Relaxed crystal structures

Ce3Pd2O8 (I4/mmm), relaxed in r2SCAN:
{"group": "I4/mmm", "cell": {"a": 5.493, "c": 11.368}, "sites": [["Ce", "2b", 0, 0, 0.5], ["Ce", "4d", 0, 0.5, 0.25], ["Pd", "4e", 0, 0, 0.1193], ["O", "16m", 0.2566, 0.2566, 0.1286]]}

Ce4PdO9 (Fmmm), relaxed in r2SCAN:
{"group": "Fmmm", "cell": {"a": 5.467, "b": 16.389, "c": 16.617}, "sites": [["Ce", "8h", 0, 0.3339, 0], ["Ce", "8i", 0, 0, 0.3282], ["Ce", "16m", 0, 0.1688, 0.1673], ["Pd", "8i", 0, 0, 0.0813], ["O", "32p", 0.2561, 0.086, 0.087], ["O", "16j", 0.25, 0.25, 0.083], ["O", "16k", 0.25, 0.0843, 0.25], ["O", "8f", 0.25, 0.25, 0.25]]}

Ce4PtO9 (Fmmm), relaxed in r2SCAN:
{"group": "Fmmm", "cell": {"a": 5.475, "b": 16.412, "c": 16.645}, "sites": [["Ce", "8h", 0, 0.3332, 0], ["Ce", "8i", 0, 0, 0.3272], ["Ce", "16m", 0, 0.1688, 0.1677], ["Pt", "8i", 0, 0, 0.0829], ["O", "32p", 0.2565, 0.0859, 0.0863], ["O", "16j", 0.25, 0.25, 0.0832], ["O", "16k", 0.25, 0.0849, 0.25], ["O", "8f", 0.25, 0.25, 0.25]]}

Ce4IrO9 (Fmmm), relaxed in r2SCAN:
{"group": "Fmmm", "cell": {"a": 5.482, "b": 16.458, "c": 16.571}, "sites": [["Ce", "8h", 0, 0.3329, 0], ["Ce", "8i", 0, 0, 0.3275], ["Ce", "16m", 0, 0.1694, 0.1673], ["Ir", "8i", 0, 0, 0.0786], ["O", "32p", 0.2541, 0.0851, 0.0843], ["O", "16j", 0.25, 0.25, 0.084], ["O", "16k", 0.25, 0.0841, 0.25], ["O", "8f", 0.25, 0.25, 0.25]]}

Ce4CuO9 (Fmmm), relaxed in r2SCAN:
{"group": "Fmmm", "cell": {"a": 5.428, "b": 16.266, "c": 16.58}, "sites": [["Ce", "8h", 0, 0.3363, 0], ["Ce", "8i", 0, 0, 0.3298], ["Ce", "16m", 0, 0.1687, 0.1667], ["Cu", "8i", 0, 0, 0.0754], ["O", "32p", 0.2491, 0.0831, 0.0866], ["O", "16j", 0.25, 0.25, 0.0829], ["O", "16k", 0.25, 0.0839, 0.25], ["O", "8f", 0.25, 0.25, 0.25]]}

Ce3PtZrO9 (Fmmm), relaxed in r2SCAN:
{"group": "Fmmm", "cell": {"a": 5.427, "b": 16.127, "c": 16.499}, "sites": [["Ce", "8h", 0, 0.3356, 0], ["Zr", "8i", 0, 0, 0.3221], ["Ce", "16m", 0, 0.1674, 0.1672], ["Pt", "8i", 0, 0, 0.085], ["O", "32p", 0.2696, 0.0827, 0.091], ["O", "16j", 0.25, 0.25, 0.0828], ["O", "16k", 0.25, 0.0785, 0.25], ["O", "8f", 0.25, 0.25, 0.25]]}

Ce8Pt2ZrO20 (Cmmm), relaxed in r2SCAN:
{"group": "Cmmm", "cell": {"a": 5.485, "b": 27.135, "c": 5.494}, "sites": [["Zr", "2c", 0.5, 0, 0.5], ["Ce", "4i", 0, 0.4008, 0], ["Ce", "4j", 0, 0.1037, 0.5], ["Ce", "4i", 0, 0.2005, 0], ["Ce", "4j", 0, 0.2995, 0.5], ["Pt", "4k", 0, 0, 0.2432], ["O", "16r", 0.2687, 0.0491, 0.2625], ["O", "16r", 0.2494, 0.1495, 0.2495], ["O", "8m", 0.25, 0.25, 0.25]]}

Ce6PtZrO15 (Fmmm), relaxed in r2SCAN:
{"group": "Fmmm", "cell": {"a": 5.438, "b": 16.192, "c": 27.347}, "sites": [["Ce", "8h", 0, 0.1641, 0], ["Ce", "8i", 0, 0, 0.3005], ["Ce", "16m", 0, 0.1659, 0.2005], ["Ce", "16m", 0, 0.1681, 0.3992], ["Pt", "8i", 0, 0, 0.4487], ["Zr", "8i", 0, 0, 0.1068], ["O", "8f", 0.25, 0.25, 0.25], ["O", "16j", 0.25, 0.25, 0.0498], ["O", "16j", 0.25, 0.25, 0.1503], ["O", "16k", 0.25, 0.0835, 0.25], ["O", "32p", 0.2316, 0.0826, 0.0546], ["O", "32p", 0.2404, 0.0807, 0.1504]]}

Ce8Pt2ZrO20 (C2/m), relaxed in r2SCAN+U:
{"group": "C2/m", "cell": {"a": 19.705, "b": 5.43, "c": 7.758, "beta": 100.68}, "sites": [["Zr", "2c", 0, 0, 0.5], ["Ce", "4i", 0.2029, 0, 0.1029], ["Ce", "4i", 0.1986, 0, 0.5991], ["Ce", "4i", 0.4005, 0, 0.1998], ["Ce", "4i", 0.3964, 0, 0.686], ["Pt", "4i", 0.0501, 0, 0.1531], ["O", "8j", 0.103, 0.2577, 0.0528], ["O", "8j", 0.0002, 0.2474, 0.272], ["O", "8j", 0.0983, 0.2445, 0.5543], ["O", "8j", 0.1999, 0.2514, 0.8498], ["O", "8j", 0.2012, 0.2516, 0.3542]]}

Ce8Pt2ZrO20 (C2/m), relaxed in r2SCAN:
{"group": "C2/m", "cell": {"a": 19.701, "b": 5.43, "c": 7.756, "beta": 100.7}, "sites": [["Zr", "2c", 0, 0, 0.5], ["Ce", "4i", 0.203, 0, 0.1028], ["Ce", "4i", 0.1986, 0, 0.5991], ["Ce", "4i", 0.4005, 0, 0.1998], ["Ce", "4i", 0.3964, 0, 0.6859], ["Pt", "4i", 0.0501, 0, 0.1529], ["O", "8j", 0.103, 0.2576, 0.0528], ["O", "8j", 0.0002, 0.2472, 0.2718], ["O", "8j", 0.0983, 0.2444, 0.5542], ["O", "8j", 0.1999, 0.2513, 0.8498], ["O", "8j", 0.2012, 0.2515, 0.3543]]}

Ce8Pt2HfO20 (C2), relaxed in r2SCAN+U:
{"group": "C2", "cell": {"a": 19.829, "b": 5.438, "c": 7.745, "beta": 100.46}, "sites": [["Hf", "2b", 0, 0.0359, 0.5], ["Ce", "4c", 0.1996, 0.997, 0.601], ["Ce", "4c", 0.1046, 0.5044, 0.314], ["Ce", "4c", 0.1, 0.5013, 0.802], ["Ce", "4c", 0.203, 0.0012, 0.1028], ["Pt", "4c", 0.0496, 0.0054, 0.1556], ["O", "4c", 0.1108, 0.7212, 0.5618], ["O", "4c", 0.0935, 0.2212, 0.5547], ["O", "4c", 0.201, 0.2545, 0.3579], ["O", "4c", 0.2022, 0.7521, 0.3474], ["O", "4c", 0.9993, 0.7765, 0.2927], ["O", "4c", 0.0025, 0.2727, 0.2634], ["O", "4c", 0.1979, 0.2573, 0.8438], ["O", "4c", 0.2022, 0.755, 0.8601], ["O", "4c", 0.1, 0.7394, 0.0556], ["O", "4c", 0.1043, 0.2513, 0.05]]}

Ce8Pt2ZrO20 (P1), relaxed in r2SCAN+U:
{"group": "P1", "cell": {"a": 10.216, "b": 5.44, "c": 7.753, "alpha": 90.26, "beta": 100.19, "gamma": 75.7}, "sites": [["Zr", "1a", 0.9796, 0.0419, 0.4952], ["Ce", "1a", 0.3966, 0.7965, 0.6003], ["Ce", "1a", 0.5983, 0.2071, 0.3987], ["Ce", "1a", 0.208, 0.3858, 0.3145], ["Ce", "1a", 0.7913, 0.6242, 0.6866], ["Ce", "1a", 0.2011, 0.3924, 0.8015], ["Ce", "1a", 0.8011, 0.6112, 0.1963], ["Ce", "1a", 0.4061, 0.7961, 0.1026], ["Ce", "1a", 0.5939, 0.21, 0.8968], ["Pt", "1a", 0.0993, 0.9449, 0.1548], ["Pt", "1a", 0.9014, 0.0652, 0.8443], ["O", "1a", 0.2292, 0.581, 0.564], ["O", "1a", 0.7933, 0.8706, 0.4415], ["O", "1a", 0.1854, 0.1083, 0.5537], ["O", "1a", 0.8049, 0.3544, 0.4449], ["O", "1a", 0.0041, 0.7795, 0.715], ["O", "1a", 0.004, 0.7572, 0.2919], ["O", "1a", -0.0015, 0.2552, 0.2614], ["O", "1a", 0.9918, 0.2858, 0.7308], ["O", "1a", 0.401, 0.0527, 0.3576], ["O", "1a", 0.5964, 0.4607, 0.6442], ["O", "1a", 0.4057, 0.5489, 0.3458], ["O", "1a", 0.5976, 0.957, 0.6481], ["O", "1a", 0.3986, 0.057, 0.8444], ["O", "1a", 0.6053, 0.457, 0.1525], ["O", "1a", 0.4046, 0.5524, 0.8619], ["O", "1a", 0.5977, 0.9577, 0.1452], ["O", "1a", 0.2011, 0.6307, 0.0575], ["O", "1a", 0.7983, 0.8535, 0.947], ["O", "1a", 0.2082, 0.1394, 0.0481], ["O", "1a", 0.7932, 0.3694, 0.9456]]}

Ce7Y2Pt2Pa2O24 (Immm), relaxed in r2SCAN+U:
{"group": "Immm", "cell": {"a": 5.457, "b": 10.883, "c": 16.521}, "sites": [["Ce", "2d", 0.5, 0, 0.5], ["Ce", "4h", 0, 0.2444, 0.5], ["Ce", "8l", 0, 0.2564, 0.1669], ["Pa", "4j", 0.5, 0, 0.1752], ["Y", "4i", 0, 0, 0.3361], ["Pt", "4i", 0, 0, 0.0845], ["O", "16o", 0.2638, 0.1263, 0.0886], ["O", "16o", 0.2582, 0.123, 0.2506], ["O", "16o", 0.2507, 0.1263, 0.4174]]}

Ce7Y2Pt2Pa2O24 (Immm), relaxed in r2SCAN:
{"group": "Immm", "cell": {"a": 5.457, "b": 10.882, "c": 16.519}, "sites": [["Ce", "2d", 0.5, 0, 0.5], ["Ce", "4h", 0, 0.2444, 0.5], ["Ce", "8l", 0, 0.2564, 0.1669], ["Pa", "4j", 0.5, 0, 0.1751], ["Y", "4i", 0, 0, 0.336], ["Pt", "4i", 0, 0, 0.0845], ["O", "16o", 0.2639, 0.1262, 0.0886], ["O", "16o", 0.2582, 0.123, 0.2506], ["O", "16o", 0.2508, 0.1263, 0.4174]]}

Ce7Y2Pt2Pa2O24 (Imm2), relaxed in r2SCAN:
{"group": "Imm2", "cell": {"a": 5.454, "b": 16.517, "c": 10.875}, "sites": [["Ce", "2a", 0, 0, 0.5], ["Ce", "2b", 0, 0.5, 0.2508], ["Ce", "2b", 0, 0.5, 0.7546], ["Y", "4d", 0, 0.1675, 0.2589], ["Ce", "4d", 0, 0.168, 0.7496], ["Pa", "4d", 0, 0.3254, 0.5047], ["Ce", "4d", 0, 0.3361, 0.0014], ["Pt", "4d", 0, 0.0845, 0.0033], ["O", "8e", 0.2635, 0.0896, 0.1297], ["O", "8e", 0.2644, 0.0882, 0.8769], ["O", "8e", 0.2578, 0.252, 0.1264], ["O", "8e", 0.2554, 0.2503, 0.8816], ["O", "8e", 0.2493, 0.4172, 0.129], ["O", "8e", 0.2482, 0.4174, 0.879]]}

Ce7Y2Pt2Pa2O24 (Cm), relaxed in r2SCAN:
{"group": "Cm", "cell": {"a": 19.752, "b": 5.443, "c": 10.894, "beta": 123.34}, "sites": [["Ce", "2a", 0, 0, 0], ["Ce", "2a", 0.0005, 0, 0.5081], ["Ce", "2a", 0.162, 0, 0.9138], ["Ce", "2a", 0.1697, 0, 0.4252], ["Ce", "2a", 0.4974, 0, 0.7508], ["Ce", "2a", 0.5043, 0, 0.2597], ["Ce", "2a", 0.6663, 0, 0.6659], ["Y", "2a", 0.3341, 0, 0.3371], ["Y", "2a", 0.3343, 0, 0.8386], ["Pt", "2a", 0.7485, 0, 0.0016], ["Pt", "2a", 0.9187, 0, 0.1726], ["Pa", "2a", 0.6659, 0, 0.1739], ["Pa", "2a", 0.8343, 0, 0.5885], ["O", "4b", 0.0789, 0.2492, 0.7085], ["O", "4b", 0.082, 0.255, 0.9646], ["O", "4b", 0.088, 0.2498, 0.4667], ["O", "4b", 0.0898, 0.2556, 0.2154], ["O", "4b", 0.2445, 0.2467, 0.1312], ["O", "4b", 0.2457, 0.2421, 0.8686], ["O", "4b", 0.2501, 0.2599, 0.3789], ["O", "4b", 0.2537, 0.2547, 0.6265], ["O", "4b", 0.4129, 0.2548, 0.5464], ["O", "4b", 0.4156, 0.2562, 0.7906], ["O", "4b", 0.421, 0.242, 0.3053], ["O", "4b", 0.4221, 0.2419, 0.0459]]}
